Relaxed surfaces of YO2 (C2/m)

Miller indices refer to the conventional cell with roughly a = 6.8 Å, b = 3.7 Å, c = 6.2 Å, beta = 96.1°. A slab's termination, or an adsorbate's site, needn't be the most stable one. Unless it was free, the lattice is the bulk crystal's, which may come from another functional.

A (010) slab (20 O and 10 Y atoms), relaxed in r2SCAN:
30
Lattice="6.1879 0 0 0.7929 6.6483 0 0 0 22.8052" pbc="T T F"
O 3.086 2.697 7.63
O 3.895 3.951 7.63
O 0.974 0.916 7.711
O 6.007 5.733 7.711
Y 4.957 1.227 7.787
Y 2.024 5.421 7.787
O 3.527 0.594 9.537
Y 1.698 2.078 9.47
O 5.573 2.333 9.533
O 1.408 4.315 9.533
Y 5.283 4.571 9.47
O 3.453 6.054 9.537
O 1.029 0.981 11.403
Y 4.937 1.238 11.403
O 3.059 2.722 11.403
O 3.922 3.926 11.403
Y 2.044 5.41 11.403
O 5.952 5.668 11.403
O 3.527 0.594 13.268
Y 1.698 2.078 13.335
O 5.573 2.333 13.272
O 1.408 4.315 13.272
Y 5.283 4.571 13.335
O 3.453 6.054 13.268
Y 4.957 1.227 15.018
Y 2.024 5.421 15.018
O 0.974 0.916 15.094
O 6.007 5.733 15.094
O 3.086 2.697 15.175
O 3.895 3.951 15.175

A (010) slab with OH added as an adsorbate (1 H, 21 O and 10 Y atoms, net moment 1 μB), relaxed in r2SCAN with the first 18 atoms held:
32
Lattice="6.1879 0 0 0.7929 6.6483 0 0 0 22.8052" pbc="T T F"
O 3.086 2.697 6.38
O 3.895 3.951 6.38
O 0.974 0.916 6.461
Y 4.957 1.227 6.537
Y 2.024 5.421 6.537
O 6.007 5.733 6.461
Y 1.698 2.078 8.22
Y 5.283 4.571 8.22
O 3.527 0.594 8.287
O 5.573 2.333 8.283
O 1.408 4.315 8.283
O 3.453 6.054 8.287
O 1.029 0.981 10.153
Y 4.937 1.238 10.153
O 3.059 2.722 10.153
O 3.922 3.926 10.153
Y 2.044 5.41 10.153
O 5.952 5.668 10.153
O 3.499 0.615 12.015
Y 1.595 2.088 12.038
O 5.502 2.343 12.01
O 1.488 4.295 12.016
Y 5.385 4.554 12.034
O 3.463 6.048 12.024
O 0.838 1.065 13.832
O 6.136 5.621 13.782
Y 4.831 1.028 13.862
O 3.884 3.926 13.936
Y 2.135 5.626 13.864
O 3.108 2.844 14.038
O 3.056 0.134 15.064
H 2.452 0.866 15.246

A (010) slab with OH added as an adsorbate (1 H, 21 O and 10 Y atoms, net moment 1 μB), relaxed in r2SCAN with the first 18 atoms held:
32
Lattice="6.1879 0 0 0.7929 6.6483 0 0 0 22.8052" pbc="T T F"
O 3.086 2.697 6.38
O 3.895 3.951 6.38
O 0.974 0.916 6.461
Y 4.957 1.227 6.537
Y 2.024 5.421 6.537
O 6.007 5.733 6.461
Y 1.698 2.078 8.22
Y 5.283 4.571 8.22
O 3.527 0.594 8.287
O 5.573 2.333 8.283
O 1.408 4.315 8.283
O 3.453 6.054 8.287
O 1.029 0.981 10.153
Y 4.937 1.238 10.153
O 3.059 2.722 10.153
O 3.922 3.926 10.153
Y 2.044 5.41 10.153
O 5.952 5.668 10.153
O 3.523 0.618 12.028
Y 1.643 2.078 12.03
O 5.534 2.349 12.001
O 1.433 4.292 12.022
Y 5.343 4.596 12.03
O 3.468 6.055 12.058
O 0.939 1.01 13.801
Y 4.998 1.179 13.797
O 5.978 5.734 13.781
O 3.119 2.671 13.947
Y 2.002 5.5 13.924
O 3.946 3.727 13.96
O 2.478 5.244 15.919
H 2.812 4.814 16.702

A (010) slab (20 O and 10 Y atoms), relaxed in HSE06+D4 with the first 18 atoms held:
30
Lattice="6.1879 0 0 0.7929 6.6483 0 0 0 22.8052" pbc="T T F"
O 3.086 2.697 6.38
O 3.895 3.951 6.38
O 0.974 0.916 6.461
Y 4.957 1.227 6.537
Y 2.024 5.421 6.537
O 6.007 5.733 6.461
Y 1.698 2.078 8.22
Y 5.283 4.571 8.22
O 3.527 0.594 8.287
O 5.573 2.333 8.283
O 1.408 4.315 8.283
O 3.453 6.054 8.287
O 1.029 0.981 10.153
Y 4.937 1.238 10.153
O 3.059 2.722 10.153
O 3.922 3.926 10.153
Y 2.044 5.41 10.153
O 5.952 5.668 10.153
O 3.506 0.591 11.989
O 5.581 2.336 11.993
O 1.4 4.312 11.993
O 3.475 6.057 11.989
Y 1.697 2.088 12.057
Y 5.284 4.561 12.057
Y 4.965 1.211 13.713
Y 2.016 5.437 13.713
O 0.965 0.917 13.792
O 6.015 5.731 13.792
O 3.135 2.685 13.865
O 3.846 3.963 13.865

A (010) slab with OH added as an adsorbate (1 H, 21 O and 10 Y atoms, net moment 1 μB), relaxed in HSE06+D4 with the first 18 atoms held:
32
Lattice="6.1879 0 0 0.7929 6.6483 0 0 0 22.8052" pbc="T T F"
O 3.086 2.697 6.38
O 3.895 3.951 6.38
O 0.974 0.916 6.461
Y 4.957 1.227 6.537
Y 2.024 5.421 6.537
O 6.007 5.733 6.461
Y 1.698 2.078 8.22
Y 5.283 4.571 8.22
O 3.527 0.594 8.287
O 5.573 2.333 8.283
O 1.408 4.315 8.283
O 3.453 6.054 8.287
O 1.029 0.981 10.153
Y 4.937 1.238 10.153
O 3.059 2.722 10.153
O 3.922 3.926 10.153
Y 2.044 5.41 10.153
O 5.952 5.668 10.153
O 3.479 0.615 11.986
Y 1.586 2.095 12.007
O 5.506 2.344 11.985
O 1.483 4.291 11.986
Y 5.394 4.545 12.004
O 3.488 6.053 11.991
O 6.149 5.622 13.728
Y 4.838 1.01 13.81
O 0.834 1.064 13.785
Y 2.136 5.638 13.807
O 3.857 3.92 13.91
O 3.139 2.827 13.998
O 3.056 0.113 15.004
H 2.468 0.853 15.189
